Relaxed structures from a DFT study of an adatom of Mo on free-standing monolayer MoS2 (2H) under 4% biaxial tension

They can include metastable forms and reference structures, such as a clean host or a free molecule. Learned potentials proposed many of the starting structures, and made any amorphous part.

A slab (Mo37S72), relaxed in rev-vdW-DF2:
109
Lattice="19.7809 0 0 -9.8905 17.1308 0 0 0 19" pbc="T T F"
S 0 2.15 7.703
S -1.609 16.163 7.836
S 1.61 16.163 7.836
S 3.369 1.893 7.889
S 6.626 1.94 7.869
S 9.891 1.94 7.861
S 13.155 1.94 7.869
S 16.413 1.893 7.89
S -1.676 4.761 7.898
S 1.676 4.762 7.898
S 4.97 4.789 7.903
S 8.255 4.813 7.9
S 11.526 4.813 7.9
S 14.812 4.789 7.904
S -3.305 7.602 7.909
S 0 7.579 7.902
S 3.305 7.603 7.909
S 6.62 7.657 7.935
S 13.161 7.657 7.935
S -4.942 10.449 7.922
S -1.643 10.424 7.887
S 1.643 10.425 7.887
S 4.941 10.449 7.922
S -6.529 13.295 7.95
S -3.253 13.279 7.873
S 0 13.278 7.853
S 3.252 13.279 7.873
S 6.529 13.295 7.95
S -7.998 16.078 7.909
S 7.998 16.077 7.909
S -4.837 16.154 7.883
S 4.838 16.154 7.884
S 9.891 7.679 7.951
S 8.29 10.547 7.999
S 11.49 10.547 7.999
S 9.89 13.473 8.156
Mo 0 0.009 8.83
Mo 6.686 0.007 9.378
Mo 9.891 0.007 9.371
Mo 13.096 0.007 9.378
Mo 1.696 2.828 9.387
Mo 18.086 2.827 9.388
Mo 4.984 2.876 9.416
Mo 8.26 2.887 9.403
Mo 11.521 2.887 9.403
Mo 14.797 2.875 9.417
Mo 0 5.678 9.426
Mo 3.308 5.708 9.434
Mo 6.61 5.738 9.441
Mo 9.891 5.75 9.447
Mo 13.171 5.738 9.442
Mo 16.473 5.708 9.435
Mo -1.644 8.536 9.432
Mo 1.644 8.536 9.431
Mo -3.262 11.393 9.425
Mo 0 11.388 9.407
Mo 3.262 11.393 9.425
Mo -4.836 14.241 9.434
Mo 4.836 14.241 9.434
Mo -1.614 14.255 9.385
Mo 1.613 14.255 9.385
Mo 3.479 0.005 9.453
Mo 16.302 0.005 9.453
Mo -4.936 8.556 9.453
Mo 4.936 8.556 9.452
Mo 8.248 8.609 9.493
Mo 11.533 8.609 9.493
Mo -6.552 11.409 9.48
Mo 6.552 11.408 9.48
Mo 9.89 11.516 9.57
Mo -8 14.291 9.617
Mo 7.999 14.291 9.617
S 0.001 1.562 10.694
S 3.348 1.916 10.944
S 6.639 1.912 10.925
S 9.89 1.91 10.919
S 13.142 1.912 10.925
S 16.433 1.916 10.945
S -1.654 4.705 10.937
S 1.654 4.705 10.937
S 0 13.302 10.926
S -4.742 16.18 10.938
S -1.595 16.172 10.91
S 1.595 16.172 10.911
S 4.742 16.179 10.939
Mo 9.891 16.152 10.911
S 4.966 4.766 10.96
S 8.251 4.771 10.96
S 11.529 4.771 10.96
S 14.815 4.766 10.96
S -3.285 7.595 10.973
S 0 7.575 10.96
S 3.285 7.595 10.973
S 6.589 7.625 10.99
S 9.89 7.633 11.008
S 13.191 7.625 10.99
S -4.892 10.442 10.982
S -1.627 10.44 10.954
S 1.626 10.44 10.954
S 4.892 10.442 10.982
S 8.225 10.509 11.038
S 11.556 10.509 11.039
S -6.39 13.241 11.039
S 6.39 13.241 11.039
S -3.205 13.297 10.951
S 3.205 13.297 10.951
S 9.89 13.593 11.133
S -7.595 16.004 11.297
S 7.594 16.002 11.297

A slab (Mo37S72, charge -1, net moment 1 μB), relaxed in rev-vdW-DF2:
109
Lattice="19.7809 0 0 -9.8905 17.1308 0 0 0 19" pbc="T T F"
S 0 2.204 7.684
S -1.613 16.162 7.847
S 1.613 16.162 7.847
S 3.357 1.888 7.9
S 6.62 1.936 7.88
S 9.89 1.937 7.872
S 13.161 1.936 7.88
S 16.424 1.888 7.9
S -1.678 4.786 7.9
S 1.678 4.786 7.9
S 4.966 4.788 7.913
S 8.253 4.81 7.912
S 11.527 4.81 7.912
S 14.815 4.787 7.913
S -3.302 7.608 7.918
S 0 7.593 7.907
S 3.302 7.608 7.918
S 6.617 7.656 7.947
S 13.164 7.656 7.947
S -4.931 10.445 7.934
S -1.64 10.427 7.896
S 1.64 10.427 7.897
S 4.931 10.445 7.934
S -3.25 13.277 7.885
S 0 13.279 7.865
S 3.251 13.277 7.886
S -8.028 16.074 7.948
S -4.85 16.149 7.9
S 4.85 16.149 7.9
S 8.027 16.074 7.949
S 9.89 7.68 7.964
S 8.275 10.546 8.015
S 11.505 10.545 8.014
S -6.518 13.284 7.961
S 6.518 13.284 7.961
S 9.89 13.462 8.155
Mo 0 0.078 8.886
Mo 6.68 0.004 9.389
Mo 9.89 0.005 9.381
Mo 13.101 0.004 9.389
Mo 1.681 2.856 9.382
Mo 4.976 2.872 9.423
Mo 8.257 2.883 9.413
Mo 11.524 2.883 9.413
Mo 14.805 2.872 9.423
Mo 18.099 2.856 9.382
Mo 0 5.697 9.43
Mo 3.306 5.716 9.443
Mo 16.475 5.716 9.443
Mo -1.642 8.542 9.441
Mo 1.642 8.542 9.441
Mo -3.255 11.39 9.437
Mo 0 11.39 9.418
Mo 3.255 11.39 9.437
Mo -4.835 14.232 9.448
Mo 4.835 14.232 9.448
Mo -1.612 14.255 9.395
Mo 1.612 14.255 9.396
Mo 6.606 5.735 9.451
Mo 9.89 5.748 9.457
Mo 13.175 5.735 9.451
Mo -4.93 8.556 9.463
Mo 4.93 8.556 9.464
Mo 8.244 8.608 9.503
Mo 11.536 8.608 9.503
Mo -6.53 11.403 9.497
Mo 6.53 11.403 9.497
Mo -6.426 17.125 9.467
Mo 6.425 17.125 9.467
Mo 9.891 11.509 9.574
Mo -7.985 14.249 9.632
Mo 7.985 14.249 9.632
S 0 1.637 10.717
S 3.327 1.919 10.942
S 6.631 1.91 10.932
S 9.89 1.907 10.927
S 13.15 1.91 10.932
S 16.453 1.919 10.942
S -1.651 4.721 10.942
S 1.65 4.721 10.942
S 0 13.303 10.936
Mo 9.89 16.128 10.884
S -4.75 16.175 10.948
S -1.598 16.171 10.919
S 1.598 16.172 10.919
S 4.75 16.175 10.948
S 4.961 4.762 10.966
S 8.25 4.768 10.968
S 11.531 4.768 10.968
S 14.82 4.763 10.966
S -3.281 7.597 10.983
S 0 7.584 10.969
S 3.281 7.597 10.983
S 6.586 7.622 10.999
S 9.891 7.634 11.015
S 13.195 7.622 10.998
S -4.878 10.436 10.997
S -1.622 10.441 10.966
S 1.622 10.441 10.966
S 4.878 10.436 10.997
S 8.219 10.508 11.046
S 11.562 10.508 11.046
S -3.2 13.295 10.962
S 3.2 13.295 10.962
S -6.372 13.227 11.064
S 6.372 13.227 11.064
S 9.891 13.561 11.112
S -7.6 15.977 11.316
S 7.601 15.978 11.316
